Relaxed structures from a DFT study of an adlayer of CN on Mo(321)

They can include metastable forms and reference structures, such as a clean host or a free molecule. Learned potentials proposed many of the starting structures, and made any amorphous part.

A slab (CMo66N), relaxed in rev-vdW-DF2 with the first 30 atoms held:
68
Lattice="9.9571 0 0 -1.9914 11.1768 0 0 0 25" pbc="T T F"
Mo 0 0 6
Mo 7.966 1.863 6
Mo 5.974 3.726 6
Mo 3.983 5.588 6
Mo 1.991 7.451 6
Mo 0 9.314 6
Mo 2.987 0.532 6.841
Mo 0.996 2.395 6.841
Mo 8.961 4.258 6.841
Mo 6.97 6.121 6.841
Mo 4.978 7.983 6.841
Mo 2.987 9.846 6.841
Mo 5.974 1.065 7.683
Mo 3.983 2.927 7.683
Mo 1.991 4.79 7.683
Mo 0 6.653 7.683
Mo 7.966 8.516 7.683
Mo 5.974 10.379 7.683
Mo 8.961 1.597 8.525
Mo 6.97 3.46 8.525
Mo 4.978 5.322 8.525
Mo 2.987 7.185 8.525
Mo 0.996 9.048 8.525
Mo -0.996 10.911 8.525
Mo 3.983 0.266 9.366
Mo 1.991 2.129 9.366
Mo 0 3.992 9.366
Mo 7.966 5.854 9.366
Mo 5.974 7.717 9.366
Mo 3.983 9.58 9.366
Mo 6.987 0.796 10.217
Mo 4.991 2.656 10.182
Mo 3.006 4.514 10.223
Mo 1.015 6.384 10.216
Mo -0.971 8.239 10.22
Mo 6.996 10.105 10.216
Mo 0.042 1.32 11.085
Mo 8.008 3.157 11.065
Mo 6.008 5.027 11.07
Mo 4.019 6.893 11.066
Mo 2.029 8.755 11.074
Mo 0.046 10.623 11.079
Mo 3.022 1.859 11.911
Mo 1.047 3.718 11.898
Mo -0.962 5.542 11.921
Mo 7.013 7.427 11.906
Mo 5.02 9.271 11.895
Mo 3.015 11.15 11.904
Mo 5.971 2.397 12.709
Mo 8.045 0.467 12.767
Mo 4.006 4.255 12.761
Mo 2.006 6.124 12.778
Mo 0.026 7.966 12.771
Mo 8.013 9.827 12.782
Mo 0.991 1.086 13.495
Mo 6.943 4.862 13.502
Mo 4.949 6.675 13.489
Mo 2.97 8.504 13.492
Mo 1.021 10.417 13.499
Mo 8.825 2.894 13.603
Mo 1.942 3.428 14.236
Mo -0.04 5.289 14.223
Mo 7.95 7.165 14.23
Mo 5.944 9.006 14.235
Mo 4.054 10.913 14.197
Mo 3.883 1.684 14.299
C 7.167 2.109 14.54
N 5.943 1.753 14.885

A slab (CMo66N), relaxed in rev-vdW-DF2 with the first 30 atoms held:
68
Lattice="9.9571 0 0 -1.9914 11.1768 0 0 0 25" pbc="T T F"
Mo 0 0 6
Mo 7.966 1.863 6
Mo 5.974 3.726 6
Mo 3.983 5.588 6
Mo 1.991 7.451 6
Mo 0 9.314 6
Mo 2.987 0.532 6.841
Mo 0.996 2.395 6.841
Mo 8.961 4.258 6.841
Mo 6.97 6.121 6.841
Mo 4.978 7.983 6.841
Mo 2.987 9.846 6.841
Mo 5.974 1.065 7.683
Mo 3.983 2.927 7.683
Mo 1.991 4.79 7.683
Mo 0 6.653 7.683
Mo 7.966 8.516 7.683
Mo 5.974 10.379 7.683
Mo 8.961 1.597 8.525
Mo 6.97 3.46 8.525
Mo 4.978 5.322 8.525
Mo 2.987 7.185 8.525
Mo 0.996 9.048 8.525
Mo -0.996 10.911 8.525
Mo 3.983 0.266 9.366
Mo 1.991 2.129 9.366
Mo 0 3.992 9.366
Mo 7.966 5.854 9.366
Mo 5.974 7.717 9.366
Mo 3.983 9.58 9.366
Mo 6.992 0.791 10.217
Mo 4.996 2.657 10.22
Mo 2.993 4.514 10.178
Mo 1.017 6.38 10.226
Mo -0.977 8.247 10.213
Mo 6.988 10.1 10.215
Mo 0.043 1.301 11.07
Mo 8.012 3.174 11.067
Mo 6.021 5.03 11.069
Mo 4.026 6.888 11.09
Mo 2.037 8.757 11.071
Mo 0.04 10.613 11.077
Mo 3.026 1.843 11.904
Mo 1.037 3.71 11.903
Mo -0.943 5.566 11.887
Mo 7.004 7.409 11.924
Mo 5.015 9.294 11.909
Mo 3.017 11.153 11.923
Mo 3.976 4.258 12.697
Mo 8.009 0.515 12.776
Mo 6.057 2.344 12.778
Mo 2.006 6.118 12.761
Mo 0.018 7.985 12.783
Mo 7.984 9.831 12.767
Mo 1.011 1.081 13.497
Mo 8.963 2.934 13.48
Mo 6.919 4.762 13.532
Mo 2.962 8.522 13.499
Mo 0.942 10.369 13.482
Mo 4.935 6.727 13.592
Mo 1.893 3.446 14.249
Mo -0.049 5.29 14.206
Mo 7.975 7.173 14.22
Mo 5.962 9.037 14.235
Mo 3.947 10.873 14.223
Mo 4.032 1.733 14.259
C 4.872 3.578 14.624
N 5.07 4.878 14.59

A slab (CMo66N), relaxed in rev-vdW-DF2 with the first 30 atoms held:
68
Lattice="9.9571 0 0 -1.9914 11.1768 0 0 0 25" pbc="T T F"
Mo 0 0 6
Mo 7.966 1.863 6
Mo 5.974 3.726 6
Mo 3.983 5.588 6
Mo 1.991 7.451 6
Mo 0 9.314 6
Mo 2.987 0.532 6.841
Mo 0.996 2.395 6.841
Mo 8.961 4.258 6.841
Mo 6.97 6.121 6.841
Mo 4.978 7.983 6.841
Mo 2.987 9.846 6.841
Mo 5.974 1.065 7.683
Mo 3.983 2.927 7.683
Mo 1.991 4.79 7.683
Mo 0 6.653 7.683
Mo 7.966 8.516 7.683
Mo 5.974 10.379 7.683
Mo 8.961 1.597 8.525
Mo 6.97 3.46 8.525
Mo 4.978 5.322 8.525
Mo 2.987 7.185 8.525
Mo 0.996 9.048 8.525
Mo -0.996 10.911 8.525
Mo 3.983 0.266 9.366
Mo 1.991 2.129 9.366
Mo 0 3.992 9.366
Mo 7.966 5.854 9.366
Mo 5.974 7.717 9.366
Mo 3.983 9.58 9.366
Mo 6.988 0.792 10.209
Mo 4.997 2.643 10.227
Mo 3.009 4.515 10.211
Mo 1.023 6.381 10.215
Mo -0.971 8.241 10.216
Mo 6.987 10.096 10.204
Mo 0.029 10.62 11.036
Mo 0.04 1.305 11.071
Mo 8 3.175 11.065
Mo 6.009 5.021 11.069
Mo 4.021 6.9 11.078
Mo 2.034 8.758 11.092
Mo 3.005 1.833 11.918
Mo 1.038 3.712 11.899
Mo -0.96 5.556 11.898
Mo 7.008 7.416 11.903
Mo 5.023 9.297 11.927
Mo 3.029 11.156 11.926
Mo 8.047 0.541 12.736
Mo 0.022 7.957 12.747
Mo 5.984 2.356 12.804
Mo 4.008 4.243 12.772
Mo 2.016 6.106 12.772
Mo 8.011 9.825 12.752
Mo 0.964 1.116 13.473
Mo 8.925 2.961 13.491
Mo 6.925 4.787 13.491
Mo 4.974 6.662 13.491
Mo 0.92 10.377 13.485
Mo 2.99 8.466 13.6
Mo 1.99 3.465 14.245
Mo -0.031 5.287 14.214
Mo 7.957 7.145 14.205
Mo 6.008 9.058 14.223
Mo 4.076 10.901 14.227
Mo 3.901 1.664 14.304
C 2.379 9.789 15.075
N 2.096 11.027 15.322

A slab (C3Mo66N3), relaxed in rev-vdW-DF2 with the first 30 atoms held:
72
Lattice="9.9571 0 0 -1.9914 11.1768 0 0 0 25" pbc="T T F"
Mo 0 0 6
Mo 7.966 1.863 6
Mo 5.974 3.726 6
Mo 3.983 5.588 6
Mo 1.991 7.451 6
Mo 0 9.314 6
Mo 2.987 0.532 6.841
Mo 0.996 2.395 6.841
Mo 8.961 4.258 6.841
Mo 6.97 6.121 6.841
Mo 4.978 7.983 6.841
Mo 2.987 9.846 6.841
Mo 5.974 1.065 7.683
Mo 3.983 2.927 7.683
Mo 1.991 4.79 7.683
Mo 0 6.653 7.683
Mo 7.966 8.516 7.683
Mo 5.974 10.379 7.683
Mo 8.961 1.597 8.525
Mo 6.97 3.46 8.525
Mo 4.978 5.322 8.525
Mo 2.987 7.185 8.525
Mo 0.996 9.048 8.525
Mo -0.996 10.911 8.525
Mo 3.983 0.266 9.366
Mo 1.991 2.129 9.366
Mo 0 3.992 9.366
Mo 7.966 5.854 9.366
Mo 5.974 7.717 9.366
Mo 3.983 9.58 9.366
Mo 6.982 0.798 10.225
Mo 4.99 2.664 10.178
Mo 2.999 4.524 10.225
Mo 1.008 6.39 10.178
Mo -0.984 8.25 10.224
Mo 6.982 10.116 10.178
Mo 0.041 1.315 11.089
Mo 8.017 3.166 11.063
Mo 6.016 5.041 11.089
Mo 4.034 6.892 11.063
Mo 2.033 8.767 11.089
Mo 0.051 10.617 11.063
Mo 3.022 1.817 11.925
Mo 1.045 3.707 11.89
Mo -0.96 5.543 11.925
Mo 7.019 7.432 11.89
Mo 5.014 9.268 11.925
Mo 3.036 11.158 11.89
Mo 8.028 0.489 12.741
Mo 5.966 2.406 12.726
Mo 4.045 4.215 12.741
Mo 1.983 6.131 12.726
Mo 0.062 7.941 12.741
Mo 7.958 9.857 12.726
Mo 1.008 1.098 13.521
Mo 6.982 4.824 13.521
Mo 2.999 8.549 13.521
Mo 8.882 2.906 13.616
Mo 4.899 6.631 13.616
Mo 0.916 10.357 13.616
Mo 2.023 3.463 14.214
Mo 7.997 7.189 14.214
Mo 4.014 10.914 14.213
Mo 3.902 1.652 14.316
Mo -0.081 5.378 14.316
Mo 5.893 9.104 14.316
C 7.173 2.237 14.554
C 3.19 5.963 14.554
C -0.793 9.688 14.553
N 5.981 1.782 14.896
N 1.998 5.508 14.896
N 7.972 9.233 14.896

A slab (C3Mo66N3), relaxed in rev-vdW-DF2 with the first 30 atoms held:
72
Lattice="9.9571 0 0 -1.9914 11.1768 0 0 0 25" pbc="T T F"
Mo 0 0 6
Mo 7.966 1.863 6
Mo 5.974 3.726 6
Mo 3.983 5.588 6
Mo 1.991 7.451 6
Mo 0 9.314 6
Mo 2.987 0.532 6.841
Mo 0.996 2.395 6.841
Mo 8.961 4.258 6.841
Mo 6.97 6.121 6.841
Mo 4.978 7.983 6.841
Mo 2.987 9.846 6.841
Mo 5.974 1.065 7.683
Mo 3.983 2.927 7.683
Mo 1.991 4.79 7.683
Mo 0 6.653 7.683
Mo 7.966 8.516 7.683
Mo 5.974 10.379 7.683
Mo 8.961 1.597 8.525
Mo 6.97 3.46 8.525
Mo 4.978 5.322 8.525
Mo 2.987 7.185 8.525
Mo 0.996 9.048 8.525
Mo -0.996 10.911 8.525
Mo 3.983 0.266 9.366
Mo 1.991 2.129 9.366
Mo 0 3.992 9.366
Mo 7.966 5.854 9.366
Mo 5.974 7.717 9.366
Mo 3.983 9.58 9.366
Mo 6.978 0.788 10.241
Mo 4.988 2.661 10.179
Mo 3.009 4.519 10.22
Mo 1.018 6.384 10.216
Mo -0.984 8.239 10.208
Mo 6.987 10.108 10.185
Mo 2.027 8.776 11.044
Mo 0.033 1.326 11.083
Mo 7.995 3.152 11.061
Mo 6.002 5.033 11.072
Mo 4.027 6.904 11.087
Mo 0.053 10.618 11.061
Mo 3.014 1.845 11.92
Mo 1.042 3.705 11.889
Mo -0.963 5.513 11.903
Mo 7.003 7.424 11.929
Mo 5.035 9.294 11.933
Mo 3.027 11.157 11.912
Mo 5.944 2.411 12.719
Mo 0.097 7.911 12.745
Mo 8.017 9.852 12.69
Mo 8.011 0.457 12.799
Mo 3.998 4.258 12.754
Mo 2.02 6.101 12.751
Mo 0.983 1.131 13.518
Mo 6.97 4.832 13.508
Mo 2.925 8.498 13.483
Mo 8.835 2.87 13.596
Mo 5.024 6.608 13.603
Mo 0.906 10.396 13.581
Mo 1.911 3.446 14.249
Mo -0.033 5.246 14.231
Mo 8.09 7.174 14.209
Mo 3.854 1.699 14.305
Mo 3.987 10.991 14.315
Mo 6.01 9.106 14.375
C 7.167 1.975 14.503
C -0.766 9.755 14.526
N 5.907 1.815 14.906
N 8.017 9.215 14.852
C 4.354 7.905 15.07
N 4.077 9.177 15.285

A slab (C3Mo66N3), relaxed in rev-vdW-DF2 with the first 30 atoms held:
72
Lattice="9.9571 0 0 -1.9914 11.1768 0 0 0 25" pbc="T T F"
Mo 0 0 6
Mo 7.966 1.863 6
Mo 5.974 3.726 6
Mo 3.983 5.588 6
Mo 1.991 7.451 6
Mo 0 9.314 6
Mo 2.987 0.532 6.841
Mo 0.996 2.395 6.841
Mo 8.961 4.258 6.841
Mo 6.97 6.121 6.841
Mo 4.978 7.983 6.841
Mo 2.987 9.846 6.841
Mo 5.974 1.065 7.683
Mo 3.983 2.927 7.683
Mo 1.991 4.79 7.683
Mo 0 6.653 7.683
Mo 7.966 8.516 7.683
Mo 5.974 10.379 7.683
Mo 8.961 1.597 8.525
Mo 6.97 3.46 8.525
Mo 4.978 5.322 8.525
Mo 2.987 7.185 8.525
Mo 0.996 9.048 8.525
Mo -0.996 10.911 8.525
Mo 3.983 0.266 9.366
Mo 1.991 2.129 9.366
Mo 0 3.992 9.366
Mo 7.966 5.854 9.366
Mo 5.974 7.717 9.366
Mo 3.983 9.58 9.366
Mo 6.98 0.799 10.209
Mo 4.99 2.658 10.186
Mo 3.004 4.506 10.232
Mo 1.01 6.392 10.21
Mo -0.98 8.248 10.181
Mo 6.993 10.107 10.222
Mo 0.031 1.324 11.044
Mo 8.006 3.162 11.061
Mo 6.009 5.038 11.077
Mo 4.017 6.9 11.08
Mo 2.034 8.755 11.072
Mo 0.045 10.618 11.096
Mo 3.034 1.844 11.942
Mo 1.035 3.689 11.894
Mo -0.977 5.548 11.905
Mo 7.001 7.438 11.903
Mo 5.03 9.283 11.879
Mo 3.007 11.136 11.943
Mo 6.004 2.414 12.68
Mo -0.008 7.979 12.696
Mo 7.992 9.832 12.743
Mo 8.047 0.479 12.759
Mo 3.997 4.222 12.802
Mo 2.046 6.059 12.764
Mo 0.952 1.056 13.486
Mo 6.98 4.881 13.533
Mo 4.962 6.652 13.502
Mo 8.85 2.915 13.571
Mo 2.897 8.44 13.604
Mo 1.052 10.345 13.653
Mo 0.026 5.358 14.217
Mo 5.921 8.99 14.239
Mo 4.053 10.901 14.21
Mo 1.863 3.508 14.305
Mo 7.848 7.27 14.308
Mo 3.99 1.671 14.374
C 7.201 2.192 14.513
C 1.16 7.857 14.56
N 5.983 1.776 14.839
N -0.035 7.389 14.88
C 2.351 0.445 15.111
N 2.049 1.69 15.353

A slab (C3Mo66N3), relaxed in rev-vdW-DF2 with the first 30 atoms held:
72
Lattice="9.9571 0 0 -1.9914 11.1768 0 0 0 25" pbc="T T F"
Mo 0 0 6
Mo 7.966 1.863 6
Mo 5.974 3.726 6
Mo 3.983 5.588 6
Mo 1.991 7.451 6
Mo 0 9.314 6
Mo 2.987 0.532 6.841
Mo 0.996 2.395 6.841
Mo 8.961 4.258 6.841
Mo 6.97 6.121 6.841
Mo 4.978 7.983 6.841
Mo 2.987 9.846 6.841
Mo 5.974 1.065 7.683
Mo 3.983 2.927 7.683
Mo 1.991 4.79 7.683
Mo 0 6.653 7.683
Mo 7.966 8.516 7.683
Mo 5.974 10.379 7.683
Mo 8.961 1.597 8.525
Mo 6.97 3.46 8.525
Mo 4.978 5.322 8.525
Mo 2.987 7.185 8.525
Mo 0.996 9.048 8.525
Mo -0.996 10.911 8.525
Mo 3.983 0.266 9.366
Mo 1.991 2.129 9.366
Mo 0 3.992 9.366
Mo 7.966 5.854 9.366
Mo 5.974 7.717 9.366
Mo 3.983 9.58 9.366
Mo 6.984 0.806 10.227
Mo 4.993 2.664 10.223
Mo 3.005 4.517 10.183
Mo 1.016 6.373 10.203
Mo -0.993 8.253 10.16
Mo 6.982 10.108 10.181
Mo 0.042 1.294 11.085
Mo 8.008 3.182 11.09
Mo 6.024 5.029 11.082
Mo 4.033 6.907 11.091
Mo 2.049 8.77 11.061
Mo 0.051 10.61 11.082
Mo 3.016 1.815 11.934
Mo 1.03 3.697 11.916
Mo -0.969 5.555 11.874
Mo 6.99 7.423 11.93
Mo 5.053 9.322 11.896
Mo 3.036 11.121 11.902
Mo 0.041 7.902 12.633
Mo 3.989 4.258 12.726
Mo 2.078 6.069 12.728
Mo 8.012 9.822 12.703
Mo 7.992 0.547 12.754
Mo 6.036 2.352 12.778
Mo 8.963 2.907 13.517
Mo 1.008 1.135 13.603
Mo 6.884 4.759 13.63
Mo 4.989 6.74 13.554
Mo 2.898 8.473 13.586
Mo 0.878 10.336 13.664
Mo 4.043 1.622 14.219
Mo -0.022 5.343 14.195
Mo 3.917 10.879 14.22
Mo 1.902 3.563 14.33
Mo 7.928 7.366 14.316
Mo 5.872 9.129 14.3
C 1.072 8.148 14.532
C 5.189 4.085 14.573
C -1.05 10.341 14.592
N 0.004 7.388 14.791
N 7.944 9.435 14.834
N 3.984 3.652 14.894

A slab (C6Mo66N6), relaxed in rev-vdW-DF2 with the first 30 atoms held:
78
Lattice="9.9571 0 0 -1.9914 11.1768 0 0 0 25" pbc="T T F"
Mo 0 0 6
Mo 7.966 1.863 6
Mo 5.974 3.726 6
Mo 3.983 5.588 6
Mo 1.991 7.451 6
Mo 0 9.314 6
Mo 2.987 0.532 6.841
Mo 0.996 2.395 6.841
Mo 8.961 4.258 6.841
Mo 6.97 6.121 6.841
Mo 4.978 7.983 6.841
Mo 2.987 9.846 6.841
Mo 5.974 1.065 7.683
Mo 3.983 2.927 7.683
Mo 1.991 4.79 7.683
Mo 0 6.653 7.683
Mo 7.966 8.516 7.683
Mo 5.974 10.379 7.683
Mo 8.961 1.597 8.525
Mo 6.97 3.46 8.525
Mo 4.978 5.322 8.525
Mo 2.987 7.185 8.525
Mo 0.996 9.048 8.525
Mo -0.996 10.911 8.525
Mo 3.983 0.266 9.366
Mo 1.991 2.129 9.366
Mo 0 3.992 9.366
Mo 7.966 5.854 9.366
Mo 5.974 7.717 9.366
Mo 3.983 9.58 9.366
Mo 6.97 0.801 10.172
Mo 4.979 2.664 10.172
Mo 2.988 4.527 10.172
Mo 0.996 6.39 10.172
Mo -0.995 8.252 10.172
Mo 6.971 10.115 10.172
Mo 0.048 1.319 11.091
Mo 8.013 3.181 11.091
Mo 6.022 5.044 11.091
Mo 4.03 6.907 11.091
Mo 2.039 8.77 11.091
Mo 0.048 10.633 11.091
Mo 3.013 1.833 11.927
Mo 1.022 3.695 11.927
Mo -0.97 5.558 11.927
Mo 6.996 7.421 11.927
Mo 5.005 9.284 11.927
Mo 3.013 11.146 11.927
Mo 8.041 0.457 12.663
Mo 6.05 2.319 12.663
Mo 4.058 4.182 12.663
Mo 2.067 6.045 12.663
Mo 0.075 7.908 12.663
Mo 8.041 9.77 12.663
Mo 0.864 1.109 13.707
Mo 8.83 2.972 13.707
Mo 6.838 4.834 13.707
Mo 4.846 6.698 13.707
Mo 2.855 8.561 13.708
Mo 0.864 10.423 13.707
Mo 3.893 1.787 14.311
Mo 1.901 3.65 14.311
Mo -0.09 5.512 14.311
Mo 7.876 7.376 14.311
Mo 5.884 9.238 14.311
Mo 3.893 11.101 14.311
C 8.857 1.047 14.595
C 6.865 2.91 14.595
C 4.874 4.773 14.594
C 2.883 6.636 14.595
C 0.892 8.498 14.595
C -1.1 10.361 14.595
N 7.934 0.116 14.808
N 5.943 1.978 14.808
N 3.952 3.841 14.807
N 1.96 5.704 14.807
N -0.031 7.567 14.808
N 7.935 9.429 14.807

A slab (C6Mo66N6), relaxed in rev-vdW-DF2 with the first 30 atoms held:
78
Lattice="9.9571 0 0 -1.9914 11.1768 0 0 0 25" pbc="T T F"
Mo 0 0 6
Mo 7.966 1.863 6
Mo 5.974 3.726 6
Mo 3.983 5.588 6
Mo 1.991 7.451 6
Mo 0 9.314 6
Mo 2.987 0.532 6.841
Mo 0.996 2.395 6.841
Mo 8.961 4.258 6.841
Mo 6.97 6.121 6.841
Mo 4.978 7.983 6.841
Mo 2.987 9.846 6.841
Mo 5.974 1.065 7.683
Mo 3.983 2.927 7.683
Mo 1.991 4.79 7.683
Mo 0 6.653 7.683
Mo 7.966 8.516 7.683
Mo 5.974 10.379 7.683
Mo 8.961 1.597 8.525
Mo 6.97 3.46 8.525
Mo 4.978 5.322 8.525
Mo 2.987 7.185 8.525
Mo 0.996 9.048 8.525
Mo -0.996 10.911 8.525
Mo 3.983 0.266 9.366
Mo 1.991 2.129 9.366
Mo 0 3.992 9.366
Mo 7.966 5.854 9.366
Mo 5.974 7.717 9.366
Mo 3.983 9.58 9.366
Mo 6.975 0.79 10.152
Mo 4.982 2.66 10.174
Mo 2.98 4.517 10.186
Mo 0.988 6.389 10.183
Mo -0.984 8.252 10.177
Mo 6.986 10.11 10.203
Mo 0.059 1.336 11.041
Mo 8.029 3.177 11.08
Mo 6.027 5.049 11.078
Mo 4.021 6.891 11.08
Mo 2.021 8.763 11.106
Mo 0.037 10.623 11.117
Mo 3.05 1.837 11.928
Mo -0.944 5.553 11.925
Mo 7.004 7.418 11.913
Mo 4.978 9.266 11.897
Mo 2.997 11.171 11.935
Mo 1.046 3.675 11.96
Mo 8.049 0.445 12.63
Mo 6.092 2.326 12.64
Mo 4.074 4.176 12.687
Mo 2.045 6.061 12.681
Mo 0.009 7.949 12.717
Mo 8.019 9.78 12.678
Mo 0.837 1.048 13.6
Mo 8.829 2.962 13.664
Mo 6.853 4.853 13.69
Mo 4.809 6.699 13.678
Mo 2.919 8.572 13.669
Mo 0.962 10.363 13.835
Mo 5.946 9.13 14.205
Mo -0.099 5.498 14.313
Mo 7.761 7.295 14.318
Mo 3.945 11.094 14.302
Mo 3.973 1.845 14.403
Mo 1.926 3.669 14.425
C 8.968 0.847 14.555
C 6.936 2.891 14.555
C 4.921 4.822 14.598
C 2.853 6.677 14.587
C 0.643 8.567 14.694
N 7.957 0.017 14.785
N 5.971 1.974 14.77
N 4.008 3.89 14.83
N 1.952 5.708 14.809
N -0.137 7.536 14.89
C 2.339 0.587 15.166
N 2.011 1.817 15.406

A slab (C6Mo66N6), relaxed in rev-vdW-DF2 with the first 30 atoms held:
78
Lattice="9.9571 0 0 -1.9914 11.1768 0 0 0 25" pbc="T T F"
Mo 0 0 6
Mo 7.966 1.863 6
Mo 5.974 3.726 6
Mo 3.983 5.588 6
Mo 1.991 7.451 6
Mo 0 9.314 6
Mo 2.987 0.532 6.841
Mo 0.996 2.395 6.841
Mo 8.961 4.258 6.841
Mo 6.97 6.121 6.841
Mo 4.978 7.983 6.841
Mo 2.987 9.846 6.841
Mo 5.974 1.065 7.683
Mo 3.983 2.927 7.683
Mo 1.991 4.79 7.683
Mo 0 6.653 7.683
Mo 7.966 8.516 7.683
Mo 5.974 10.379 7.683
Mo 8.961 1.597 8.525
Mo 6.97 3.46 8.525
Mo 4.978 5.322 8.525
Mo 2.987 7.185 8.525
Mo 0.996 9.048 8.525
Mo -0.996 10.911 8.525
Mo 3.983 0.266 9.366
Mo 1.991 2.129 9.366
Mo 0 3.992 9.366
Mo 7.966 5.854 9.366
Mo 5.974 7.717 9.366
Mo 3.983 9.58 9.366
Mo 6.981 0.797 10.202
Mo 4.982 2.653 10.152
Mo 2.992 4.521 10.176
Mo 0.99 6.381 10.185
Mo -1.002 8.252 10.186
Mo 6.98 10.113 10.175
Mo 8.02 3.198 11.031
Mo 0.035 1.317 11.114
Mo 6.04 5.043 11.083
Mo 4.039 6.911 11.077
Mo 2.031 8.754 11.083
Mo 0.028 10.627 11.103
Mo 2.994 1.858 11.945
Mo 1.054 3.703 11.919
Mo 7.027 7.415 11.928
Mo 5.016 9.281 11.912
Mo 2.984 11.127 11.896
Mo -0.945 5.54 11.961
Mo 6.05 2.316 12.63
Mo 4.106 4.19 12.646
Mo 8.004 0.46 12.671
Mo 2.086 6.035 12.686
Mo 0.06 7.921 12.682
Mo 7.981 9.823 12.714
Mo 8.816 2.907 13.589
Mo 6.852 4.813 13.671
Mo 4.871 6.719 13.687
Mo 2.822 8.568 13.679
Mo 0.892 10.448 13.684
Mo 0.952 1.079 13.771
Mo 3.95 10.989 14.204
Mo 3.95 1.777 14.31
Mo 7.871 7.381 14.318
Mo 5.79 9.166 14.318
Mo 1.983 3.703 14.411
Mo -0.054 5.53 14.459
C 6.994 2.674 14.55
C 4.955 4.756 14.561
C 2.946 6.69 14.592
C 0.869 8.544 14.591
C -1.259 10.427 14.658
N 5.969 1.87 14.791
N 3.984 3.845 14.775
N 2.026 5.761 14.808
N -0.034 7.583 14.822
N 7.862 9.427 14.866
N 0.334 2.442 15.199
C -0.004 3.678 15.366

A slab (C6Mo66N6), relaxed in rev-vdW-DF2 with the first 30 atoms held:
78
Lattice="9.9571 0 0 -1.9914 11.1768 0 0 0 25" pbc="T T F"
Mo 0 0 6
Mo 7.966 1.863 6
Mo 5.974 3.726 6
Mo 3.983 5.588 6
Mo 1.991 7.451 6
Mo 0 9.314 6
Mo 2.987 0.532 6.841
Mo 0.996 2.395 6.841
Mo 8.961 4.258 6.841
Mo 6.97 6.121 6.841
Mo 4.978 7.983 6.841
Mo 2.987 9.846 6.841
Mo 5.974 1.065 7.683
Mo 3.983 2.927 7.683
Mo 1.991 4.79 7.683
Mo 0 6.653 7.683
Mo 7.966 8.516 7.683
Mo 5.974 10.379 7.683
Mo 8.961 1.597 8.525
Mo 6.97 3.46 8.525
Mo 4.978 5.322 8.525
Mo 2.987 7.185 8.525
Mo 0.996 9.048 8.525
Mo -0.996 10.911 8.525
Mo 3.983 0.266 9.366
Mo 1.991 2.129 9.366
Mo 0 3.992 9.366
Mo 7.966 5.854 9.366
Mo 5.974 7.717 9.366
Mo 3.983 9.58 9.366
Mo 6.979 0.802 10.181
Mo 4.997 2.659 10.208
Mo 2.986 4.512 10.157
Mo 1.002 6.386 10.165
Mo -1.006 8.241 10.188
Mo 6.96 10.115 10.184
Mo 6.038 5.06 11.02
Mo 0.029 1.31 11.101
Mo 8.012 3.163 11.109
Mo 4.051 6.912 11.098
Mo 2.042 8.778 11.078
Mo 0.038 10.615 11.079
Mo 2.992 1.821 11.897
Mo 1.01 3.713 11.931
Mo -0.931 5.553 11.929
Mo 5.028 9.285 11.928
Mo 3.018 11.158 11.922
Mo 7.015 7.395 11.968
Mo 4.082 4.195 12.618
Mo 2.104 6.054 12.637
Mo 7.972 0.507 12.722
Mo 6.012 2.332 12.704
Mo 0.085 7.897 12.684
Mo 8.017 9.794 12.678
Mo 6.874 4.752 13.505
Mo 0.922 1.112 13.663
Mo 4.838 6.696 13.714
Mo 2.864 8.586 13.681
Mo 0.816 10.404 13.672
Mo 8.972 2.912 13.821
Mo 3.95 1.706 14.252
Mo 2.023 3.611 14.251
Mo 5.874 9.227 14.318
Mo 3.782 11.011 14.324
Mo 0.003 5.548 14.4
Mo 7.909 7.396 14.426
C 2.922 6.639 14.539
N 5.029 4.813 14.575
C 0.929 8.539 14.594
C -1.131 10.397 14.588
C 8.62 1.117 14.691
C 4.504 3.624 14.722
N 2.013 5.662 14.77
N 0.028 7.599 14.834
N 7.929 9.423 14.811
N 7.829 0.097 14.894
C 8.301 4.31 15.141
N 7.97 5.538 15.38

A slab (C7Mo66N7), relaxed in rev-vdW-DF2 with the first 30 atoms held:
80
Lattice="9.9571 0 0 -1.9914 11.1768 0 0 0 25" pbc="T T F"
Mo 0 0 6
Mo 7.966 1.863 6
Mo 5.974 3.726 6
Mo 3.983 5.588 6
Mo 1.991 7.451 6
Mo 0 9.314 6
Mo 2.987 0.532 6.841
Mo 0.996 2.395 6.841
Mo 8.961 4.258 6.841
Mo 6.97 6.121 6.841
Mo 4.978 7.983 6.841
Mo 2.987 9.846 6.841
Mo 5.974 1.065 7.683
Mo 3.983 2.927 7.683
Mo 1.991 4.79 7.683
Mo 0 6.653 7.683
Mo 7.966 8.516 7.683
Mo 5.974 10.379 7.683
Mo 8.961 1.597 8.525
Mo 6.97 3.46 8.525
Mo 4.978 5.322 8.525
Mo 2.987 7.185 8.525
Mo 0.996 9.048 8.525
Mo -0.996 10.911 8.525
Mo 3.983 0.266 9.366
Mo 1.991 2.129 9.366
Mo 0 3.992 9.366
Mo 7.966 5.854 9.366
Mo 5.974 7.717 9.366
Mo 3.983 9.58 9.366
Mo 6.974 0.8 10.177
Mo 4.989 2.656 10.212
Mo 2.988 4.512 10.157
Mo 1.002 6.388 10.167
Mo -1 8.247 10.183
Mo 6.962 10.111 10.181
Mo 6.027 5.06 11.02
Mo 0.03 1.31 11.098
Mo 8.003 3.165 11.1
Mo 4.047 6.915 11.097
Mo 2.042 8.786 11.08
Mo 0.043 10.616 11.076
Mo 2.99 1.808 11.909
Mo 1.001 3.714 11.92
Mo -0.941 5.558 11.921
Mo 5.033 9.298 11.924
Mo 3.013 11.166 11.926
Mo 7.02 7.396 11.965
Mo 4.082 4.186 12.625
Mo 2.096 6.052 12.633
Mo 7.993 0.514 12.693
Mo 6.01 2.302 12.72
Mo 0.094 7.914 12.693
Mo 8.056 9.786 12.673
Mo 6.87 4.75 13.5
Mo 0.877 1.122 13.646
Mo 4.829 6.701 13.699
Mo 2.87 8.572 13.684
Mo 8.944 2.927 13.798
Mo 0.8 10.42 13.839
Mo 3.896 1.784 14.324
Mo 1.977 3.623 14.253
Mo 5.885 9.199 14.316
Mo -0.015 5.541 14.39
Mo 7.903 7.385 14.428
Mo 3.868 11.004 14.367
C 2.908 6.637 14.533
C 8.723 1.081 14.646
N 5.022 4.83 14.553
C 0.927 8.51 14.611
C -1.171 10.382 14.592
C 4.436 3.672 14.745
N 1.995 5.666 14.766
N 0.019 7.576 14.837
N 7.901 9.413 14.825
N 7.883 0.084 14.851
C 8.28 4.303 15.143
N 7.952 5.531 15.381
C 2.276 11.155 15.612
N 3.098 0.209 15.929
